Relaxed structures from a DFT study of GaMe3 adsorbed on bare NiAl(110)

They can include metastable forms and reference structures, such as a clean host or a free molecule. Learned potentials proposed many of the starting structures, and made any amorphous part.

A slab (Al32C3GaH9Ni32), relaxed in r2SCAN+rVV10 with the first 32 atoms held:
77
Lattice="11.4299 0 0 -5.7149 8.0822 0 0 0 27" pbc="T T F"
Al 1.429 0 5
Al 4.286 0 5
Al 7.144 0 5
Al 10.001 0 5
Ni 0 2.021 5
Ni 2.857 2.021 5
Ni 5.715 2.021 5
Ni 8.572 2.021 5
Al -1.429 4.041 5
Al 1.429 4.041 5
Al 4.286 4.041 5
Al 7.144 4.041 5
Ni -2.857 6.062 5
Ni 0 6.062 5
Ni 2.857 6.062 5
Ni 5.715 6.062 5
Ni 0 0 7.021
Ni 2.857 0 7.021
Ni 5.715 0 7.021
Ni 8.572 0 7.021
Al -1.429 2.021 7.021
Al 1.429 2.021 7.021
Al 4.286 2.021 7.021
Al 7.144 2.021 7.021
Ni -2.857 4.041 7.021
Ni 0 4.041 7.021
Ni 2.857 4.041 7.021
Ni 5.715 4.041 7.021
Al -4.286 6.062 7.021
Al -1.429 6.062 7.021
Al 1.429 6.062 7.021
Al 4.286 6.062 7.021
Ni 0.006 2.025 8.996
Ni 2.861 2.018 9.014
Ni 5.714 2.019 9.011
Ni 8.565 2.028 9.001
Al -1.429 4.038 9.034
Al 4.285 4.031 9.026
Ni -2.859 6.055 9.004
Ni 0.004 6.055 9.004
Al -4.284 8.071 9.012
Al -1.427 8.067 9.037
Al 1.425 8.075 9.012
Al 10 0.01 9.051
Al 1.444 4.045 9.057
Al 7.13 4.043 9.056
Ni 2.901 6.058 9.083
Ni 5.671 6.053 9.083
Ni 0.047 0.007 10.912
Ni 8.521 0.009 10.91
Ni -2.846 4.03 10.939
Ni -0.009 4.027 10.94
Ni -2.877 8.064 10.934
Ni 0.02 8.062 10.932
Ni 2.934 4.019 10.984
Ni 5.636 4.014 10.983
Al 4.292 1.949 11.092
Al 1.425 2.019 11.113
Al 7.143 2.021 11.125
Al 9.998 2.009 11.122
Al 1.407 6.038 11.104
Al 7.16 6.036 11.101
Al -1.428 6.054 11.134
Al 4.284 6.131 11.444
Ga 4.342 4.029 13.194
C 4.255 6.51 13.506
H 3.593 7.383 13.468
H 5.253 6.85 13.792
H 1.808 3.967 13.886
H 6.833 4.44 13.905
H 2.615 2.428 14.207
C 2.732 3.514 14.243
C 5.986 3.878 14.295
H 3.853 5.914 14.334
H 6.274 2.826 14.358
H 2.905 3.807 15.283
H 5.736 4.235 15.298

A slab (Al32C3GaH9Ni32), relaxed in r2SCAN+rVV10 with the first 32 atoms held:
77
Lattice="11.4299 0 0 -5.7149 8.0822 0 0 0 27" pbc="T T F"
Al 1.429 0 5
Al 4.286 0 5
Al 7.144 0 5
Al 10.001 0 5
Ni 0 2.021 5
Ni 2.857 2.021 5
Ni 5.715 2.021 5
Ni 8.572 2.021 5
Al -1.429 4.041 5
Al 1.429 4.041 5
Al 4.286 4.041 5
Al 7.144 4.041 5
Ni -2.857 6.062 5
Ni 0 6.062 5
Ni 2.857 6.062 5
Ni 5.715 6.062 5
Ni 0 0 7.021
Ni 2.857 0 7.021
Ni 5.715 0 7.021
Ni 8.572 0 7.021
Al -1.429 2.021 7.021
Al 1.429 2.021 7.021
Al 4.286 2.021 7.021
Al 7.144 2.021 7.021
Ni -2.857 4.041 7.021
Ni 0 4.041 7.021
Ni 2.857 4.041 7.021
Ni 5.715 4.041 7.021
Al -4.286 6.062 7.021
Al -1.429 6.062 7.021
Al 1.429 6.062 7.021
Al 4.286 6.062 7.021
Ni 2.855 2.013 9.003
Ni 5.718 2.013 9.004
Al 1.431 4.031 9.012
Al 4.286 4.025 9.037
Al 7.141 4.032 9.011
Ni -2.865 6.066 8.999
Ni 0.006 6.068 8.996
Ni 2.859 6.059 9.01
Ni 5.713 6.06 9.015
Al -1.431 8.078 9.033
Al 4.288 8.071 9.026
Al 1.414 0.001 9.057
Al 7.158 0.002 9.058
Ni -0.043 2.016 9.089
Ni 8.617 2.011 9.083
Al -1.428 4.05 9.054
Ni 2.834 4.018 10.935
Ni 5.732 4.021 10.93
Ni 8.519 4.047 10.909
Ni 0.059 4.053 10.914
Ni -2.849 8.066 10.941
Ni -0.013 8.07 10.939
Ni 2.939 8.058 10.985
Ni 5.639 8.051 10.986
Al 1.451 1.986 11.104
Al 4.286 2.011 11.133
Al 7.125 2 11.1
Al -1.433 6.049 11.119
Al 4.284 5.985 11.088
Al -4.282 6.057 11.122
Al 1.43 6.066 11.118
Al -1.427 2.089 11.434
Ga 4.235 8.045 13.185
H -0.709 3.398 13.436
C -1.341 2.503 13.476
H 9.095 2.807 13.814
H 7.46 0.47 13.871
H -4.681 7.934 13.923
H 5.901 6.416 14.241
H -0.882 1.893 14.263
C 5.81 7.505 14.271
C 2.581 7.989 14.283
H 2.27 6.947 14.39
H 8.555 0.301 15.269
H 5.625 7.811 15.304

A slab (Al32C3GaH9Ni32), relaxed in r2SCAN+rVV10 with the first 32 atoms held:
77
Lattice="11.4299 0 0 -5.7149 8.0822 0 0 0 27" pbc="T T F"
Al 1.429 0 5
Al 4.286 0 5
Al 7.144 0 5
Al 10.001 0 5
Ni 0 2.021 5
Ni 2.857 2.021 5
Ni 5.715 2.021 5
Ni 8.572 2.021 5
Al -1.429 4.041 5
Al 1.429 4.041 5
Al 4.286 4.041 5
Al 7.144 4.041 5
Ni -2.857 6.062 5
Ni 0 6.062 5
Ni 2.857 6.062 5
Ni 5.715 6.062 5
Ni 0 0 7.021
Ni 2.857 0 7.021
Ni 5.715 0 7.021
Ni 8.572 0 7.021
Al -1.429 2.021 7.021
Al 1.429 2.021 7.021
Al 4.286 2.021 7.021
Al 7.144 2.021 7.021
Ni -2.857 4.041 7.021
Ni 0 4.041 7.021
Ni 2.857 4.041 7.021
Ni 5.715 4.041 7.021
Al -4.286 6.062 7.021
Al -1.429 6.062 7.021
Al 1.429 6.062 7.021
Al 4.286 6.062 7.021
Ni 0.005 2.026 8.996
Ni 2.861 2.018 9.014
Ni 5.714 2.019 9.012
Ni 8.565 2.027 9.001
Al -1.43 4.038 9.034
Al 4.286 4.031 9.026
Ni -2.86 6.055 9.004
Ni 0.004 6.055 9.005
Al -4.284 8.072 9.012
Al -1.427 8.067 9.037
Al 1.426 8.074 9.013
Al 10 0.01 9.05
Al 1.444 4.045 9.058
Al 7.13 4.043 9.056
Ni 2.901 6.058 9.082
Ni 5.671 6.054 9.083
Ni 0.046 0.008 10.912
Ni 8.522 0.008 10.91
Ni -2.847 4.03 10.939
Ni -0.01 4.028 10.94
Ni -2.877 8.064 10.934
Ni 0.02 8.062 10.932
Ni 2.935 4.018 10.984
Ni 5.637 4.014 10.984
Al 4.291 1.948 11.091
Al 1.425 2.019 11.113
Al 7.144 2.021 11.125
Al 9.998 2.009 11.122
Al 1.408 6.038 11.104
Al 7.16 6.036 11.101
Al -1.429 6.054 11.134
Al 4.284 6.131 11.444
Ga 4.327 4.033 13.192
C 4.267 6.507 13.509
H 3.611 7.384 13.471
H 5.268 6.841 13.79
H 1.794 3.993 13.889
H 6.834 4.378 13.895
H 2.589 2.447 14.209
C 2.714 3.532 14.245
C 5.97 3.846 14.29
H 3.866 5.916 14.341
H 6.224 2.785 14.361
H 2.893 3.824 15.284
H 5.734 4.217 15.291

A slab (Al32C3GaH9Ni32), relaxed in r2SCAN+rVV10 with the first 32 atoms held:
77
Lattice="11.4299 0 0 -5.7149 8.0822 0 0 0 27" pbc="T T F"
Al 1.429 0 5
Al 4.286 0 5
Al 7.144 0 5
Al 10.001 0 5
Ni 0 2.021 5
Ni 2.857 2.021 5
Ni 5.715 2.021 5
Ni 8.572 2.021 5
Al -1.429 4.041 5
Al 1.429 4.041 5
Al 4.286 4.041 5
Al 7.144 4.041 5
Ni -2.857 6.062 5
Ni 0 6.062 5
Ni 2.857 6.062 5
Ni 5.715 6.062 5
Ni 0 0 7.021
Ni 2.857 0 7.021
Ni 5.715 0 7.021
Ni 8.572 0 7.021
Al -1.429 2.021 7.021
Al 1.429 2.021 7.021
Al 4.286 2.021 7.021
Al 7.144 2.021 7.021
Ni -2.857 4.041 7.021
Ni 0 4.041 7.021
Ni 2.857 4.041 7.021
Ni 5.715 4.041 7.021
Al -4.286 6.062 7.021
Al -1.429 6.062 7.021
Al 1.429 6.062 7.021
Al 4.286 6.062 7.021
Al 1.432 0.01 9.011
Al 4.286 0.016 9.037
Al 7.141 0.011 9.013
Ni 2.855 2.028 9.005
Ni 5.717 2.029 9.003
Al 4.288 4.046 9.034
Al -1.43 4.053 9.026
Ni -2.856 6.064 9.015
Ni -0.002 6.065 9.011
Ni 2.852 6.056 8.996
Ni 5.723 6.058 8.999
Ni -0.044 2.03 9.082
Ni 8.616 2.026 9.087
Al 1.415 4.039 9.058
Al 7.158 4.041 9.056
Al 4.286 8.074 9.052
Ni 2.841 0.02 10.93
Ni 5.737 0.022 10.935
Ni 2.87 4.054 10.939
Ni 5.706 4.056 10.94
Ni -5.664 8.078 10.908
Ni 2.803 8.072 10.914
Ni -2.783 4.07 10.984
Ni -0.081 4.066 10.983
Al 1.447 2.042 11.101
Al 4.286 2.03 11.134
Al 7.122 2.053 11.103
Al -4.29 6.067 11.122
Al -1.428 6.136 11.091
Al 1.429 6.059 11.117
Al 4.291 6.075 11.121
Al 10.001 1.954 11.437
Ga -1.412 4.057 13.189
H 9.297 0.679 13.449
C 9.946 1.561 13.493
H -0.485 1.234 13.793
H 1.102 3.678 13.864
H 7.499 4.105 13.92
H -3.126 5.647 14.235
H 9.523 2.156 14.311
C 0.245 4.209 14.272
C -3.005 4.561 14.267
H 0.508 5.267 14.356
H 0.013 3.827 15.27
H -2.814 4.265 15.302

A slab (Al32C3GaH9Ni32), relaxed in r2SCAN+rVV10 with the first 32 atoms held:
77
Lattice="11.4299 0 0 -5.7149 8.0822 0 0 0 27" pbc="T T F"
Al 1.429 0 5
Al 4.286 0 5
Al 7.144 0 5
Al 10.001 0 5
Ni 0 2.021 5
Ni 2.857 2.021 5
Ni 5.715 2.021 5
Ni 8.572 2.021 5
Al -1.429 4.041 5
Al 1.429 4.041 5
Al 4.286 4.041 5
Al 7.144 4.041 5
Ni -2.857 6.062 5
Ni 0 6.062 5
Ni 2.857 6.062 5
Ni 5.715 6.062 5
Ni 0 0 7.021
Ni 2.857 0 7.021
Ni 5.715 0 7.021
Ni 8.572 0 7.021
Al -1.429 2.021 7.021
Al 1.429 2.021 7.021
Al 4.286 2.021 7.021
Al 7.144 2.021 7.021
Ni -2.857 4.041 7.021
Ni 0 4.041 7.021
Ni 2.857 4.041 7.021
Ni 5.715 4.041 7.021
Al -4.286 6.062 7.021
Al -1.429 6.062 7.021
Al 1.429 6.062 7.021
Al 4.286 6.062 7.021
Al 1.435 0.024 9.018
Al 4.288 0.004 9.025
Al 7.136 0.012 9.022
Al 10.001 0.035 9.027
Ni 0.008 2.041 9.016
Ni 2.865 2.053 9.03
Ni 5.712 2.053 9.028
Ni 8.558 2.052 9.036
Al -1.425 4.05 9.04
Al 4.293 4.062 9.048
Ni -2.86 6.058 9.012
Ni -0.002 6.068 9.009
Ni 2.875 6.081 9.04
Ni 5.702 6.077 9.041
Al 1.448 4.058 9.082
Al 7.115 4.059 9.056
Ni 0.015 0.033 10.929
Ni 2.85 0.013 10.93
Ni 5.719 -0.001 10.941
Ni 8.562 0.024 10.928
Ni -0.017 4.061 10.962
Ni 2.925 4.053 11.042
Ni 8.546 4.063 10.978
Al -1.428 2.034 11.129
Al 1.427 2.045 11.135
Al 4.291 1.951 11.071
Al 7.137 2.01 11.116
Ni 5.699 4.05 11.092
Al -4.263 6.115 11.085
Al -1.435 6.077 11.131
Al 1.404 6.087 11.103
Al 4.294 6.152 11.122
C 4.244 4.708 12.72
H 3.326 4.17 13.03
H 5.081 4.106 13.114
Ga 7.745 4.14 13.197
H 4.252 5.635 13.314
H -4.554 6.61 13.786
H 8.149 1.644 13.964
C -4.068 5.77 14.286
C 7.815 2.577 14.418
H -3.105 6.131 14.659
H 6.82 2.425 14.846
H 6.755 5.467 15.144
H 8.493 2.838 15.236

A slab (Al32C3GaH9Ni32), relaxed in r2SCAN+rVV10 with the first 32 atoms held:
77
Lattice="11.4299 0 0 -5.7149 8.0822 0 0 0 27" pbc="T T F"
Al 1.429 0 5
Al 4.286 0 5
Al 7.144 0 5
Al 10.001 0 5
Ni 0 2.021 5
Ni 2.857 2.021 5
Ni 5.715 2.021 5
Ni 8.572 2.021 5
Al -1.429 4.041 5
Al 1.429 4.041 5
Al 4.286 4.041 5
Al 7.144 4.041 5
Ni -2.857 6.062 5
Ni 0 6.062 5
Ni 2.857 6.062 5
Ni 5.715 6.062 5
Ni 0 0 7.021
Ni 2.857 0 7.021
Ni 5.715 0 7.021
Ni 8.572 0 7.021
Al -1.429 2.021 7.021
Al 1.429 2.021 7.021
Al 4.286 2.021 7.021
Al 7.144 2.021 7.021
Ni -2.857 4.041 7.021
Ni 0 4.041 7.021
Ni 2.857 4.041 7.021
Ni 5.715 4.041 7.021
Al -4.286 6.062 7.021
Al -1.429 6.062 7.021
Al 1.429 6.062 7.021
Al 4.286 6.062 7.021
Ni 0.003 2.018 9.013
Ni 2.857 2.019 9.012
Ni 5.707 2.028 9
Ni 8.578 2.026 8.996
Al 1.429 4.031 9.026
Al 7.143 4.037 9.034
Ni -2.854 6.055 9.005
Ni 5.713 6.055 9.004
Al -4.285 8.067 9.037
Al -1.432 8.074 9.013
Al 4.288 8.072 9.012
Al 7.143 0.01 9.051
Al -1.414 4.045 9.057
Al 4.272 4.043 9.057
Ni 0.043 6.058 9.082
Ni 2.814 6.054 9.083
Ni 5.664 0.009 10.91
Ni 8.619 0.008 10.912
Ni 5.725 4.029 10.939
Ni 8.562 4.027 10.939
Ni -2.838 8.063 10.932
Ni 5.695 8.064 10.934
Ni 0.077 4.018 10.983
Ni 2.778 4.014 10.985
Al 1.433 1.948 11.092
Al 4.286 2.021 11.125
Al 7.14 2.009 11.122
Al 9.997 2.019 11.113
Al -1.45 6.038 11.103
Al 4.303 6.035 11.101
Al 7.144 6.054 11.134
Al 1.426 6.131 11.443
Ga 1.459 4.035 13.192
C 1.411 6.512 13.507
H 0.75 7.386 13.47
H 2.413 6.851 13.78
H -1.077 4.008 13.883
H 3.961 4.377 13.909
H -0.288 2.459 14.208
C -0.159 3.544 14.241
C 3.097 3.839 14.294
H 1.018 5.921 14.342
H 3.354 2.779 14.355
H 0.019 3.838 15.28
H 2.857 4.198 15.299

A slab (Al32C3GaH9Ni32), relaxed in r2SCAN+rVV10 with the first 32 atoms held:
77
Lattice="11.4299 0 0 -5.7149 8.0822 0 0 0 27" pbc="T T F"
Al 1.429 0 5
Al 4.286 0 5
Al 7.144 0 5
Al 10.001 0 5
Ni 0 2.021 5
Ni 2.857 2.021 5
Ni 5.715 2.021 5
Ni 8.572 2.021 5
Al -1.429 4.041 5
Al 1.429 4.041 5
Al 4.286 4.041 5
Al 7.144 4.041 5
Ni -2.857 6.062 5
Ni 0 6.062 5
Ni 2.857 6.062 5
Ni 5.715 6.062 5
Ni 0 0 7.021
Ni 2.857 0 7.021
Ni 5.715 0 7.021
Ni 8.572 0 7.021
Al -1.429 2.021 7.021
Al 1.429 2.021 7.021
Al 4.286 2.021 7.021
Al 7.144 2.021 7.021
Ni -2.857 4.041 7.021
Ni 0 4.041 7.021
Ni 2.857 4.041 7.021
Ni 5.715 4.041 7.021
Al -4.286 6.062 7.021
Al -1.429 6.062 7.021
Al 1.429 6.062 7.021
Al 4.286 6.062 7.021
Ni 0.001 2.017 9.01
Ni 2.856 2.018 9.015
Ni 5.708 2.024 9
Ni 8.577 2.026 8.996
Al 1.43 4.029 9.026
Al 7.142 4.037 9.034
Ni -2.855 6.054 9.005
Ni 5.712 6.054 9.004
Al -4.287 8.066 9.037
Al -1.431 8.072 9.012
Al 4.288 8.071 9.013
Al 7.143 0.009 9.051
Al -1.415 4.043 9.058
Al 4.272 4.042 9.056
Ni 0.044 6.052 9.08
Ni 2.814 6.056 9.085
Ni 5.669 0.002 10.91
Ni 8.621 0.008 10.914
Ni 5.723 4.025 10.94
Ni 8.56 4.028 10.939
Ni -2.84 8.062 10.93
Ni 5.692 8.06 10.935
Ni 0.08 4.015 10.982
Ni 2.783 4.012 10.985
Al 1.427 1.946 11.09
Al -1.43 2.021 11.116
Al 4.291 2.014 11.121
Al 7.139 2.006 11.124
Al -1.446 6.04 11.101
Al 4.306 6.029 11.104
Al 7.143 6.052 11.134
Al 1.429 6.127 11.447
Ga 1.396 4.024 13.191
C 1.473 6.496 13.511
H 2.128 7.374 13.468
H 0.475 6.83 13.805
H 3.915 3.943 13.917
H -1.122 4.385 13.868
H 3.094 2.408 14.224
H -0.522 2.791 14.34
C 2.985 3.495 14.263
C -0.263 3.851 14.27
H 1.887 5.904 14.336
H 2.799 3.787 15.3
H -0.034 4.222 15.273

A slab (Al32C3GaH9Ni32), relaxed in r2SCAN+rVV10 with the first 32 atoms held:
77
Lattice="11.4299 0 0 -5.7149 8.0822 0 0 0 27" pbc="T T F"
Al 1.429 0 5
Al 4.286 0 5
Al 7.144 0 5
Al 10.001 0 5
Ni 0 2.021 5
Ni 2.857 2.021 5
Ni 5.715 2.021 5
Ni 8.572 2.021 5
Al -1.429 4.041 5
Al 1.429 4.041 5
Al 4.286 4.041 5
Al 7.144 4.041 5
Ni -2.857 6.062 5
Ni 0 6.062 5
Ni 2.857 6.062 5
Ni 5.715 6.062 5
Ni 0 0 7.021
Ni 2.857 0 7.021
Ni 5.715 0 7.021
Ni 8.572 0 7.021
Al -1.429 2.021 7.021
Al 1.429 2.021 7.021
Al 4.286 2.021 7.021
Al 7.144 2.021 7.021
Ni -2.857 4.041 7.021
Ni 0 4.041 7.021
Ni 2.857 4.041 7.021
Ni 5.715 4.041 7.021
Al -4.286 6.062 7.021
Al -1.429 6.062 7.021
Al 1.429 6.062 7.021
Al 4.286 6.062 7.021
Ni -0.002 2.014 9.004
Ni 2.861 2.014 9.005
Al -1.427 4.03 9.013
Al 1.43 4.026 9.037
Al 4.283 4.033 9.012
Ni -2.852 6.067 8.996
Ni 0.003 6.059 9.014
Ni 2.857 6.061 9.012
Ni 5.707 6.069 9
Al -4.287 8.079 9.034
Al 1.428 8.072 9.026
Al 4.301 0.004 9.057
Al 9.987 0.002 9.056
Ni 5.758 2.017 9.083
Ni 8.529 2.013 9.083
Al 7.143 4.051 9.051
Ni -2.811 4.049 10.912
Ni -0.02 4.023 10.934
Ni 2.877 4.021 10.932
Ni 5.663 4.05 10.909
Ni -5.704 8.071 10.939
Ni -2.867 8.069 10.94
Ni 0.077 8.059 10.984
Ni 2.779 8.056 10.983
Al 1.429 2.013 11.134
Al 4.265 1.997 11.104
Al 10.018 1.996 11.101
Al 1.434 5.99 11.091
Al 7.14 6.05 11.122
Al -1.433 6.061 11.113
Al 4.286 6.062 11.125
Al 7.14 2.09 11.444
Ga 1.487 8.07 13.192
C 7.106 2.469 13.507
H 6.452 3.347 13.465
H 8.104 2.801 13.802
H 9.7 0.389 13.894
H -1.042 7.995 13.896
H -0.228 6.457 14.204
C -0.116 7.544 14.246
H 6.691 1.872 14.328
C 3.134 7.92 14.29
H 3.412 6.866 14.364
H 8.604 0.207 15.29
H 0.063 7.832 15.286

A slab (Al32C3GaH9Ni32), relaxed in r2SCAN+rVV10 with the first 32 atoms held:
77
Lattice="11.4299 0 0 -5.7149 8.0822 0 0 0 27" pbc="T T F"
Al 1.429 0 5
Al 4.286 0 5
Al 7.144 0 5
Al 10.001 0 5
Ni 0 2.021 5
Ni 2.857 2.021 5
Ni 5.715 2.021 5
Ni 8.572 2.021 5
Al -1.429 4.041 5
Al 1.429 4.041 5
Al 4.286 4.041 5
Al 7.144 4.041 5
Ni -2.857 6.062 5
Ni 0 6.062 5
Ni 2.857 6.062 5
Ni 5.715 6.062 5
Ni 0 0 7.021
Ni 2.857 0 7.021
Ni 5.715 0 7.021
Ni 8.572 0 7.021
Al -1.429 2.021 7.021
Al 1.429 2.021 7.021
Al 4.286 2.021 7.021
Al 7.144 2.021 7.021
Ni -2.857 4.041 7.021
Ni 0 4.041 7.021
Ni 2.857 4.041 7.021
Ni 5.715 4.041 7.021
Al -4.286 6.062 7.021
Al -1.429 6.062 7.021
Al 1.429 6.062 7.021
Al 4.286 6.062 7.021
Al 1.426 0.011 9.013
Al 7.146 0.009 9.012
Al 10.001 0.015 9.037
Ni 0.003 2.028 9.004
Ni 8.57 2.028 9.005
Al -1.427 4.046 9.034
Al 4.285 4.052 9.026
Ni -2.863 6.056 8.996
Ni 0.008 6.057 9
Ni 2.859 6.064 9.015
Ni 5.713 6.065 9.011
Ni 2.901 2.026 9.085
Ni 5.672 2.029 9.08
Al 1.443 4.04 9.056
Al 7.13 4.039 9.058
Al -1.429 8.073 9.051
Ni 0.022 0.021 10.935
Ni 8.555 0.02 10.931
Ni -2.845 4.054 10.939
Ni -0.009 4.056 10.94
Ni -2.908 8.073 10.914
Ni 0.048 8.078 10.909
Ni 2.933 4.069 10.985
Ni 5.635 4.066 10.983
Al -1.429 2.03 11.134
Al 7.162 2.042 11.101
Al 1.409 2.051 11.104
Al -4.285 6.06 11.116
Al -1.424 6.075 11.123
Al 1.425 6.066 11.121
Al 4.287 6.135 11.091
Al 4.286 1.953 11.442
Ga 4.301 4.049 13.192
H 3.599 0.693 13.463
C 4.252 1.571 13.504
H 5.254 1.238 13.787
H 6.819 3.708 13.873
H 1.779 4.076 13.911
H 2.568 5.625 14.231
H 3.846 2.159 14.335
C 5.956 4.239 14.272
C 2.699 4.54 14.263
H 6.209 5.299 14.34
H 5.729 3.869 15.276
H 2.888 4.244 15.298

A slab (Al32C3GaH9Ni32), relaxed in r2SCAN+rVV10 with the first 32 atoms held:
77
Lattice="11.4299 0 0 -5.7149 8.0822 0 0 0 27" pbc="T T F"
Al 1.429 0 5
Al 4.286 0 5
Al 7.144 0 5
Al 10.001 0 5
Ni 0 2.021 5
Ni 2.857 2.021 5
Ni 5.715 2.021 5
Ni 8.572 2.021 5
Al -1.429 4.041 5
Al 1.429 4.041 5
Al 4.286 4.041 5
Al 7.144 4.041 5
Ni -2.857 6.062 5
Ni 0 6.062 5
Ni 2.857 6.062 5
Ni 5.715 6.062 5
Ni 0 0 7.021
Ni 2.857 0 7.021
Ni 5.715 0 7.021
Ni 8.572 0 7.021
Al -1.429 2.021 7.021
Al 1.429 2.021 7.021
Al 4.286 2.021 7.021
Al 7.144 2.021 7.021
Ni -2.857 4.041 7.021
Ni 0 4.041 7.021
Ni 2.857 4.041 7.021
Ni 5.715 4.041 7.021
Al -4.286 6.062 7.021
Al -1.429 6.062 7.021
Al 1.429 6.062 7.021
Al 4.286 6.062 7.021
Al 1.43 0.018 9.024
Al 7.143 0.005 9.034
Ni 0.011 2.044 9.045
Ni 2.84 2.035 9.043
Ni 5.72 2.027 9.008
Ni 8.572 2.031 9.011
Al 7.145 4.044 9.037
Al -1.436 4.053 9.003
Al 1.429 4.069 9.042
Al 4.293 4.055 9.029
Ni -2.856 6.082 9.037
Ni -0.011 6.066 9.025
Ni 2.862 6.074 9.019
Ni 5.723 6.09 9.034
Al 4.267 0.023 9.069
Al 10.021 0.006 9.071
Ni 5.736 0.026 10.948
Ni 8.549 0.005 10.949
Ni 2.877 4.067 10.945
Ni 0.082 0.006 11.032
Ni 2.785 0.009 11.029
Ni -2.801 4.043 10.969
Ni 5.701 4.045 10.951
Ni -0.061 4.066 10.964
Al 4.31 2.041 11.101
Al 7.153 2.044 11.14
Al 9.975 1.998 11.075
Al 1.42 2.118 11.121
Al 7.152 5.976 11.067
Al -1.423 6.121 11.105
Al 1.418 6.065 11.147
Al 4.285 6.084 11.133
C 1.424 0.645 12.704
H 2.324 0.095 13.04
H 0.553 0.08 13.078
Ga -1.403 4.043 13.084
H 1.429 1.58 13.287
H 10.031 1.464 13.806
H -1.335 6.612 13.819
C -1.368 2.446 14.279
C -1.526 5.64 14.276
H -2.531 5.648 14.706
H -0.47 2.51 14.902
H 9.191 2.531 14.935
H -0.807 5.497 15.087

A slab (Al32C3GaH9Ni32), relaxed in r2SCAN+rVV10 with the first 32 atoms held:
77
Lattice="11.4299 0 0 -5.7149 8.0822 0 0 0 27" pbc="T T F"
Al 1.429 0 5
Al 4.286 0 5
Al 7.144 0 5
Al 10.001 0 5
Ni 0 2.021 5
Ni 2.857 2.021 5
Ni 5.715 2.021 5
Ni 8.572 2.021 5
Al -1.429 4.041 5
Al 1.429 4.041 5
Al 4.286 4.041 5
Al 7.144 4.041 5
Ni -2.857 6.062 5
Ni 0 6.062 5
Ni 2.857 6.062 5
Ni 5.715 6.062 5
Ni 0 0 7.021
Ni 2.857 0 7.021
Ni 5.715 0 7.021
Ni 8.572 0 7.021
Al -1.429 2.021 7.021
Al 1.429 2.021 7.021
Al 4.286 2.021 7.021
Al 7.144 2.021 7.021
Ni -2.857 4.041 7.021
Ni 0 4.041 7.021
Ni 2.857 4.041 7.021
Ni 5.715 4.041 7.021
Al -4.286 6.062 7.021
Al -1.429 6.062 7.021
Al 1.429 6.062 7.021
Al 4.286 6.062 7.021
Ni -0.008 2.026 8.999
Ni 2.863 2.027 8.996
Ni 5.717 2.018 9.011
Ni 8.571 2.019 9.015
Al 1.427 4.037 9.034
Al 7.145 4.031 9.026
Ni -0.003 6.055 9.004
Ni 2.86 6.055 9.005
Al -1.426 8.073 9.013
Al 1.428 8.067 9.037
Al 4.283 8.074 9.012
Al 1.428 0.01 9.051
Al -1.443 4.043 9.057
Al 4.3 4.044 9.058
Ni -2.901 6.057 9.086
Ni 5.758 6.054 9.081
Ni 2.909 0.011 10.913
Ni 11.381 0.006 10.909
Ni 0.009 4.027 10.94
Ni 2.845 4.029 10.939
Ni -0.023 8.062 10.935
Ni 2.874 8.064 10.931
Ni 5.795 4.017 10.983
Ni 8.497 4.014 10.985
Al 7.142 1.948 11.091
Al -1.425 2.017 11.122
Al 1.424 2.008 11.122
Al 4.286 2.024 11.116
Al -1.408 6.031 11.104
Al 4.268 6.042 11.101
Al 1.428 6.053 11.134
Al -4.286 6.13 11.44
Ga 7.119 4.033 13.191
C -4.242 6.517 13.5
H -3.586 7.394 13.457
H 6.189 6.853 13.789
H -1.792 3.988 13.917
H 4.604 4.403 13.868
H 8.838 2.442 14.229
C 8.714 3.528 14.265
C 5.462 3.87 14.273
H -3.831 5.926 14.327
H 5.201 2.811 14.351
H 8.525 3.82 15.302
H 5.692 4.247 15.273

A slab (Al32C3GaH9Ni32), relaxed in rev-vdW-DF2 with the first 32 atoms held:
77
Lattice="11.5225 0 0 -5.7612 8.1476 0 0 0 27.2187" pbc="T T F"
Al 1.441 0 5.04
Al 4.321 0 5.04
Al 7.202 0 5.04
Al 10.082 0 5.04
Ni 0 2.037 5.04
Ni 2.88 2.037 5.04
Ni 5.761 2.037 5.04
Ni 8.641 2.037 5.04
Al -1.441 4.074 5.04
Al 1.441 4.074 5.04
Al 4.321 4.074 5.04
Al 7.202 4.074 5.04
Ni -2.88 6.111 5.04
Ni 0 6.111 5.04
Ni 2.88 6.111 5.04
Ni 5.761 6.111 5.04
Ni 0 0 7.078
Ni 2.88 0 7.078
Ni 5.761 0 7.078
Ni 8.641 0 7.078
Al -1.441 2.037 7.078
Al 1.441 2.037 7.078
Al 4.321 2.037 7.078
Al 7.202 2.037 7.078
Ni -2.88 4.074 7.078
Ni 0 4.074 7.078
Ni 2.88 4.074 7.078
Ni 5.761 4.074 7.078
Al -4.321 6.111 7.078
Al -1.441 6.111 7.078
Al 1.441 6.111 7.078
Al 4.321 6.111 7.078
Al 1.441 0.021 9.099
Al 4.302 0.026 9.141
Al 7.201 0.005 9.109
Al 10.102 0.005 9.144
Ni 5.766 2.045 9.077
Ni 8.641 2.049 9.079
Ni 0.012 2.061 9.116
Ni 2.862 2.053 9.117
Al -1.449 4.087 9.082
Al 1.439 4.104 9.118
Al 4.329 4.09 9.105
Al 7.204 4.077 9.114
Ni -2.882 6.132 9.104
Ni -0.012 6.114 9.095
Ni 2.886 6.123 9.09
Ni 5.771 6.141 9.105
Ni 5.782 0.029 11.041
Ni 8.619 0.005 11.041
Ni 2.898 4.103 11.038
Ni 5.749 4.078 11.045
Ni 0.075 0.005 11.117
Ni 2.815 0.015 11.115
Ni -2.823 4.076 11.07
Ni -0.063 4.102 11.064
Al 10.058 2.012 11.161
Al 1.43 2.136 11.216
Al 4.344 2.061 11.202
Al 7.211 2.061 11.242
Al 7.212 6.029 11.166
Al 1.429 6.117 11.249
Al 4.32 6.134 11.237
Al -1.437 6.177 11.191
C 1.44 0.671 12.823
H 0.562 0.099 13.191
H 2.345 0.113 13.155
Ga -1.422 4.078 13.217
H 1.446 1.609 13.415
H 10.055 1.48 13.904
H -1.331 6.667 13.917
C -1.416 2.456 14.406
C -1.505 5.698 14.406
H -2.501 5.711 14.876
H -0.508 2.494 15.029
H 9.232 2.548 15.069
H -0.748 5.566 15.195
